Relaxed point defects in InAl3Sb4 (P-43m)

Each is one defect in a periodic cell, named by the atoms that it adds and removes. Nearby atoms may have rearranged, and its site needn't be the most stable one. Unless it was free, the lattice is the bulk crystal's, which may come from another functional.

Pt in place of one Al atom (Al17In6PtSb24, charge +1, atomic moments summing to 1.1 μB), relaxed in r2SCAN+rVV10:
48
Lattice="-6.2446 -6.2446 6.2446 -6.2446 6.2446 6.2446 -6.2446 0 -12.4892" pbc="T T T"
Sb -7.857 -1.576 -10.85
Sb -10.84 -1.585 -7.869
Sb -7.888 1.762 -7.856
Al -9.295 -3.09 -6.305
In -6.219 0.076 -6.302
In -12.516 -6.166 -6.196
In -12.501 -0.082 -6.213
Al -9.442 3.158 -6.178
Sb -7.817 -1.584 -4.679
Sb -10.86 -4.48 -4.624
Sb -10.916 1.564 -4.612
Pt -12.494 -3.116 -3.116
Al -15.611 -0.051 -3.093
Al -9.373 -0.05 -3.15
Al -3.123 -0.018 -3.125
Al -12.492 3.128 -3.122
Al -6.285 3.118 -3.131
Sb -7.81 -4.62 -1.598
Sb -10.845 -1.76 -1.621
Sb -4.624 -1.631 -1.614
Sb -14.069 1.568 -1.631
Sb -7.89 1.586 -1.629
Sb -10.875 4.663 -1.638
In -12.475 -0.079 -0.038
In -6.259 -0.021 -0.023
Al -9.374 3.128 -0.023
Al -9.301 -3.172 0.065
Sb -10.88 -4.629 1.632
Sb -14.138 -1.578 1.626
Sb -7.835 -1.607 1.638
Sb -10.87 1.582 1.569
Sb -4.685 1.626 1.599
Sb -7.863 4.616 1.61
Al -6.208 -3.126 3.127
Al -9.37 0.002 3.121
Al -15.618 0.077 3.144
Al -3.119 0.078 3.101
Al -12.47 3.118 3.084
Al -6.274 3.117 3.161
Sb -7.859 -4.625 4.61
Sb -10.899 -1.612 4.603
Sb -7.868 1.578 4.678
Sb -4.679 4.656 4.68
Al -9.433 -3.169 6.185
In -12.471 -0.019 6.261
Al -9.359 3.131 6.269
Sb -7.891 -1.755 7.872
Sb -10.843 1.588 7.871

Pt in place of one Al atom (Al17In6PtSb24, charge -1, atomic moments summing to 1.1 μB), relaxed in r2SCAN+rVV10:
48
Lattice="-6.2446 -6.2446 6.2446 -6.2446 6.2446 6.2446 -6.2446 0 -12.4892" pbc="T T T"
Sb -7.861 -1.579 -10.853
Sb -7.923 1.695 -7.903
Sb -10.884 -1.631 -7.821
In -6.274 0.071 -6.329
In -12.461 -6.173 -6.17
Al -9.315 -3.142 -6.249
In -12.535 -0.084 -6.169
Al -9.419 3.105 -6.236
Sb -7.823 -1.58 -4.664
Sb -10.81 -4.558 -4.583
Sb -10.905 1.59 -4.621
Sb -14.116 -1.698 -4.521
Pt -12.491 -3.206 -3.13
Al -9.359 -0.009 -3.128
Al -3.125 0.013 -3.123
Al -12.492 3.121 -3.123
Sb -10.867 -1.709 -1.723
Sb -7.829 -4.637 -1.612
Sb -4.632 -1.613 -1.618
Sb -14.075 1.59 -1.623
Sb -7.862 1.629 -1.624
Sb -10.872 4.661 -1.636
In -12.442 -0.086 -0.084
Al -9.355 -3.113 -0.024
In -6.264 0 -0.009
Al -9.38 3.14 -0.009
Sb -10.871 -4.631 1.583
Sb -14.091 -1.627 1.575
Sb -7.866 -1.607 1.621
Sb -10.892 1.594 1.577
Sb -4.662 1.607 1.615
Sb -7.858 4.636 1.618
Al -12.482 -3.123 3.098
Al -6.261 -3.119 3.147
Al -15.571 0.003 3.092
Al -9.371 0.023 3.123
Al -12.487 3.124 3.098
Al -6.255 3.123 3.147
Al -3.161 0.007 3.157
Sb -10.871 -1.614 4.623
Sb -7.871 -4.628 4.662
Sb -7.85 1.595 4.669
Sb -4.668 4.659 4.662
In -12.468 0 6.25
Al -9.38 -3.109 6.275
Al -9.358 3.141 6.261
Sb -10.88 1.632 7.873
Al -9.382 -0.005 9.374

Pt in place of one Al atom (Al17In6PtSb24, atomic moments summing to 1.6 μB), relaxed in r2SCAN+rVV10:
48
Lattice="-6.2446 -6.2446 6.2446 -6.2446 6.2446 6.2446 -6.2446 0 -12.4892" pbc="T T T"
Sb -7.842 1.642 -7.887
In -6.244 0.006 -6.269
In -12.49 -6.233 -6.225
Al -9.375 -3.12 -6.236
In -12.501 -0.024 -6.225
Al -9.365 3.121 -6.248
Sb -10.904 -4.593 -4.59
Sb -14.08 -1.655 -4.583
Sb -7.86 -1.601 -4.638
Sb -10.886 1.609 -4.638
Pt -12.494 -3.133 -3.113
Al -15.607 0.003 -3.11
Al -9.37 0.009 -3.132
Al -3.126 0.005 -3.125
Al -12.494 3.12 -3.122
Sb -10.893 -1.656 -1.662
Sb -7.844 -4.634 -1.608
Sb -17.122 -1.605 -1.603
Sb -4.633 -1.615 -1.62
Sb -14.101 1.613 -1.601
Sb -7.86 1.617 -1.612
Sb -10.871 4.633 -1.622
Al -9.368 -3.129 -0.006
In -12.478 -0.026 -0.028
In -6.251 -0.009 -0.007
Al -9.367 3.128 0.001
Sb -10.883 -4.632 1.603
Sb -14.1 -1.607 1.604
Sb -7.865 -1.61 1.612
Sb -1.62 -1.609 1.617
Sb -10.88 1.606 1.598
Sb -4.647 1.611 1.61
Sb -7.855 4.633 1.618
Al -12.488 -3.12 3.118
Al -6.25 -3.124 3.125
Al -15.61 0.011 3.124
Al -9.369 0.009 3.119
Al -3.126 0.008 3.121
Al -12.493 3.12 3.109
Al -6.247 3.122 3.135
Sb -7.859 -4.633 4.638
Sb -10.865 -1.614 4.629
Sb -4.637 -1.612 4.639
Sb -7.859 1.606 4.643
In -12.481 -0.011 6.245
Al -9.372 3.124 6.247
Al -9.365 -3.128 6.255
Sb -10.876 1.61 7.859

Pt in place of one Al atom (Al35In12PtSb48, charge -3), relaxed in r2SCAN+rVV10:
96
Lattice="6.2446 12.4892 6.2446 6.2446 6.2446 -12.4892 -6.2446 12.4892 -6.2446" pbc="T T T"
Sb 1.59 20.408 -17.064
Al 0.003 15.629 -15.613
Al 3.104 24.936 -15.544
Sb 1.6 17.158 -14.106
Sb 4.59 20.344 -14.118
Al 3.168 9.423 -12.451
In 6.152 12.446 -12.455
In 0.02 12.495 -12.503
Al -3.124 15.603 -12.472
Al 3.106 15.622 -12.514
In -0.091 18.777 -12.546
Al 3.082 21.912 -12.528
In 6.23 24.988 -12.489
Sb 1.625 14.11 -10.885
Sb -1.604 17.109 -10.868
Sb 4.645 17.106 -10.885
Sb 1.61 20.333 -10.917
Sb 7.858 20.328 -10.867
Sb 4.634 23.354 -10.886
Sb 4.692 10.796 -10.801
Pt 6.255 9.339 -9.378
Al 0.036 9.356 -9.367
Al 3.154 12.444 -9.436
Al 0.007 15.592 -9.388
Al 6.251 15.572 -9.367
Al 3.112 18.724 -9.393
Al 6.248 21.87 -9.372
Al 3.129 24.973 -9.376
Al 9.365 24.97 -9.363
Al 3.152 6.248 -9.29
Al 9.386 18.725 -9.345
Sb 4.659 7.934 -7.936
Sb 7.806 10.796 -7.941
Sb 1.649 10.865 -7.856
Sb -1.585 14.088 -7.887
Sb 4.637 14.059 -7.861
Sb 1.615 17.109 -7.863
Sb 7.855 17.107 -7.851
Sb 4.636 20.333 -7.877
Sb 7.861 23.347 -7.86
Sb 1.607 23.356 -7.866
Sb 4.628 26.594 -7.862
Sb 10.881 20.336 -7.826
Al 3.14 9.28 -6.261
In 6.339 12.444 -6.288
In 0.008 12.461 -6.269
Al 3.136 15.58 -6.259
Al 3.133 21.843 -6.255
In 0.013 6.246 -6.229
In -6.154 12.524 -6.207
Al -3.13 15.522 -6.229
Al 9.39 15.62 -6.217
In -0.017 18.706 -6.247
In 6.272 18.752 -6.232
Sb 4.643 10.872 -4.68
Sb 1.619 20.323 -4.651
Sb 4.657 23.352 -4.653
Sb 1.618 7.837 -4.59
Sb -1.589 10.854 -4.642
Sb 1.609 14.088 -4.633
Sb 7.855 14.117 -4.616
Sb -1.637 17.111 -4.64
Sb 4.644 17.111 -4.647
Sb 10.893 17.159 -4.635
Sb 7.903 20.339 -4.622
Al 6.244 9.351 -3.157
Al -3.146 12.493 -3.2
Al 0.005 3.111 -3.09
Al 3.107 6.193 -3.101
Al -0.005 9.343 -3.124
Al 3.125 12.444 -3.143
Al -0.024 15.595 -3.129
Al 6.239 15.595 -3.103
Al 3.128 18.709 -3.125
Al 0.024 21.844 -3.13
Al 3.146 24.951 -3.125
Sb 1.604 4.618 -1.56
Sb 4.628 7.85 -1.627
Sb -1.626 7.873 -1.63
Sb 1.604 10.861 -1.604
Sb 4.604 14.081 -1.621
Sb 1.595 17.113 -1.611
Sb 7.836 17.099 -1.598
Sb 4.641 20.333 -1.626
Sb -1.609 20.371 -1.625
Sb 1.621 23.349 -1.633
Al 3.11 9.334 0.013
In -0.02 12.504 -0.021
In 6.246 12.485 -0.003
Al 3.115 15.601 0.007
Al 3.134 21.847 -0.009
Sb 1.612 7.808 1.611
Sb 4.636 10.865 1.607
Sb 7.857 14.083 1.627
Sb 4.638 17.111 1.613
Sb 1.615 20.345 1.61

Pt in place of one Al atom (Al35In12PtSb48, charge -2, atomic moments summing to 0.6 μB), relaxed in r2SCAN+rVV10:
96
Lattice="6.2446 12.4892 6.2446 6.2446 6.2446 -12.4892 -6.2446 12.4892 -6.2446" pbc="T T T"
Sb 1.632 20.474 -17.09
Al 0.001 15.631 -15.609
Al 3.095 24.879 -15.555
Sb 4.609 14.097 -14.097
Sb 1.592 17.167 -14.105
Sb 4.62 20.323 -14.097
Sb 4.611 26.574 -14.105
In 6.158 12.409 -12.456
In 0.009 12.49 -12.498
Al -3.126 15.599 -12.475
Al 3.099 15.621 -12.511
In -0.079 18.796 -12.539
Al 3.139 21.851 -12.46
In 6.239 24.978 -12.481
Sb 4.646 10.732 -10.858
Sb 7.847 14.01 -10.868
Sb 1.64 14.084 -10.884
Sb -1.6 17.109 -10.883
Sb 4.644 17.086 -10.875
Sb 1.617 20.306 -10.88
Sb 7.861 20.31 -10.866
Sb 4.654 23.351 -10.859
Sb 7.858 26.591 -10.872
Pt 6.24 9.337 -9.37
Al 3.15 12.396 -9.426
Al 6.248 15.542 -9.367
Al 0.018 15.586 -9.398
Al 3.116 18.689 -9.366
Al 0.001 21.826 -9.382
Al 6.246 21.834 -9.365
Al 3.129 24.963 -9.363
Al 9.361 24.963 -9.364
Al 3.157 6.285 -9.303
Sb 4.622 7.982 -7.87
Sb 7.851 10.702 -7.884
Sb 4.641 14.018 -7.87
Sb -1.586 14.078 -7.906
Sb 7.846 17.083 -7.853
Sb 4.629 20.314 -7.863
Sb 10.866 20.318 -7.851
Sb 1.608 23.346 -7.858
Sb 7.836 23.348 -7.876
Sb 4.628 26.595 -7.861
Sb 1.618 10.857 -7.846
Sb 1.621 17.076 -7.843
In 6.32 12.392 -6.297
In -0.007 12.469 -6.259
Al 3.141 15.537 -6.252
Al -3.091 15.563 -6.278
Al 9.354 21.866 -6.26
In 0.005 6.234 -6.237
Al 3.088 9.315 -6.206
In -6.176 12.564 -6.186
Al 9.388 15.612 -6.214
In 0.006 18.705 -6.241
In 6.253 18.713 -6.234
Al 3.13 21.834 -6.247
Sb 1.584 7.832 -4.578
Sb -1.615 10.868 -4.636
Sb 4.639 10.864 -4.648
Sb 1.612 14.064 -4.618
Sb 7.855 14.079 -4.636
Sb -1.61 17.099 -4.643
Sb 4.636 17.081 -4.643
Sb 10.891 17.167 -4.626
Sb 1.62 20.325 -4.63
Sb 7.87 20.327 -4.634
Sb 4.648 23.348 -4.648
Al -3.153 12.521 -3.178
Al 3.111 6.197 -3.116
Al -0.031 9.348 -3.105
Al 3.129 12.441 -3.113
Al -0.01 15.582 -3.12
Al 6.254 15.584 -3.112
Al 3.125 18.692 -3.123
Al 0.004 21.83 -3.106
Al 6.261 21.835 -3.121
Al 3.127 24.94 -3.125
Sb 1.601 4.617 -1.59
Sb 4.632 7.825 -1.622
Sb 1.611 10.836 -1.592
Sb 4.618 14.083 -1.609
Sb 1.598 17.102 -1.602
Sb 7.857 17.112 -1.61
Sb 4.628 20.324 -1.624
Sb 1.598 23.361 -1.6
Al 3.107 9.293 0.02
In -0.005 12.467 -0.004
In 6.24 12.465 0.004
Al 3.117 15.592 0.015
Al 3.127 21.844 -0.004
Sb 4.631 10.835 1.604
Sb 7.852 14.076 1.622
Sb 4.634 17.107 1.614
Al 3.132 12.445 3.133
Al 6.242 15.589 3.142
